Relaxed structures: In2ZrBr6

In In2ZrBr6, every Br atom was replaced by Cl or I. Each began in the structure of In2ZrBr6, and the atoms and the lattice relaxed within its symmetry.

In2ZrCl6 (R-3), relaxed in rev-vdW-DF2 (VASP):
{"group": "R-3", "cell": {"a": 7.13, "c": 16.939}, "sites": [["Cl", "18f", 0.0091, 0.5525, 0.75], ["In", "6c", 0, 0, 0.2571], ["Zr", "3a", 0, 0, 0]]}

In2ZrI6 (R-3), relaxed in rev-vdW-DF2 (VASP):
{"group": "R-3", "cell": {"a": 8.089, "c": 19.128}, "sites": [["I", "18f", 0.0191, 0.6093, 0.7534], ["In", "6c", 0, 0, 0.3041], ["Zr", "3a", 0, 0, 0]]}

In2ZrCl6 (R-3), held on the lattice of In2ZrBr6, relaxed in r2SCAN+rVV10 (VASP):
{"group": "R-3", "cell": {"a": 7.495, "c": 17.694}, "sites": [["Cl", "18f", 0.0262, 0.5802, 0.7457], ["In", "6c", 0, 0, 0.2876], ["Zr", "3a", 0, 0, 0]]}

In2ZrCl6 (R-3), held on the lattice of In2ZrBr6, relaxed in rev-vdW-DF2 (VASP):
{"group": "R-3", "cell": {"a": 7.538, "c": 17.662}, "sites": [["Cl", "18f", 0.0305, 0.5891, 0.7465], ["In", "6c", 0, 0, 0.2849], ["Zr", "3a", 0, 0, 0]]}
